Relaxed structures: P-6m2 MoP(0001) on P63/mmc Nb2AlC(0001)

1 cell of MoP(0001) on 1 of Nb2AlC(0001), with [11-20] along [11-20]; the film is strained by −4.1% and −4.1% in the plane and +2.5% along its normal. The learned potential PET-MAD placed the film on the substrate, for up to three pairs of terminations. DFT then relaxed up to 6 Å on each side of the interface, with the rest of the substrate held and the rest of the film rigid, and the same atoms of each slab alone.

The interface (2 Al, 2 C, 4 Mo, 4 Nb and 4 P atoms), relaxed in r2SCAN+rVV10:
16
Lattice="3.0966 0 0 -1.5483 2.6817 0 0 0 38.4" pbc="T T F"
Al 0.005 1.786 6.513
Nb 1.547 0.892 8.729
C 3.096 0 9.965
Nb 0 1.788 11.218
Al 1.548 0.894 13.448
Nb -0.001 1.787 15.681
C -1.544 2.678 16.94
Nb 1.569 0.881 18.18
Mo -0.036 1.8 20.488
P 1.514 0.906 22.068
Mo -0.033 1.799 23.76
P 1.515 0.905 25.373
Mo -0.034 1.799 27.015
P 1.514 0.905 28.662
Mo -0.036 1.797 30.268
P 1.514 0.905 31.934

The strained slab of P-6m2 MoP(0001) alone (4 Mo and 4 P atoms), relaxed in r2SCAN+rVV10:
8
Lattice="3.0966 0 0 -1.5483 2.6817 0 0 0 25.6" pbc="T T F"
Mo 0.013 1.758 7.118
P 1.562 0.863 8.573
Mo 0.013 1.758 10.281
P 1.558 0.865 11.9
Mo 0.009 1.76 13.542
P 1.557 0.866 15.188
Mo 0.008 1.757 16.794
P 1.557 0.866 18.46

The interface (2 Al, 2 C, 4 Mo, 4 Nb and 4 P atoms), relaxed in r2SCAN+rVV10:
16
Lattice="3.0966 0 0 -1.5483 2.6817 0 0 0 38.4" pbc="T T F"
Al 0.005 1.786 6.837
Nb 1.547 0.892 9.053
C 3.096 0 10.289
Nb 0 1.788 11.542
Al 1.548 0.894 13.772
Nb 0 1.787 16.018
C 3.092 0.001 17.222
Nb 1.534 0.9 18.501
P -0.005 1.788 20.299
Mo 1.55 0.89 21.937
P 0.001 1.785 23.562
Mo 1.551 0.89 25.186
P 0 1.785 26.839
Mo 1.548 0.891 28.45
P -0.002 1.786 30.131
Mo 1.547 0.892 31.601

The strained slab of P-6m2 MoP(0001) alone (4 Mo and 4 P atoms), relaxed in r2SCAN+rVV10:
8
Lattice="3.0966 0 0 -1.5483 2.6817 0 0 0 25.6" pbc="T T F"
P 0.005 1.777 7.06
Mo 1.55 0.885 8.77
P 0.007 1.776 10.416
Mo 1.553 0.883 12.053
P 0.003 1.778 13.698
Mo 1.551 0.884 15.309
P 0.001 1.779 16.99
Mo 1.55 0.885 18.459

The interface (2 Al, 2 C, 4 Mo, 4 Nb and 4 P atoms), relaxed in r2SCAN+rVV10:
16
Lattice="3.0966 0 0 -1.5483 2.6817 0 0 0 38.4" pbc="T T F"
Nb 0.003 1.786 6.682
C -1.546 2.679 7.852
Nb 1.553 0.893 9.104
Al 0 1.788 11.34
Nb 1.556 0.89 13.575
C 0.002 0 14.812
Nb -0.005 1.792 16.05
Al 1.548 0.895 18.279
Mo 0.002 1.788 20.345
P 1.551 0.893 21.903
Mo 0.004 1.787 23.586
P 1.553 0.893 25.209
Mo 0.004 1.787 26.841
P 1.552 0.893 28.487
Mo 0.003 1.785 30.094
P 1.553 0.893 31.759
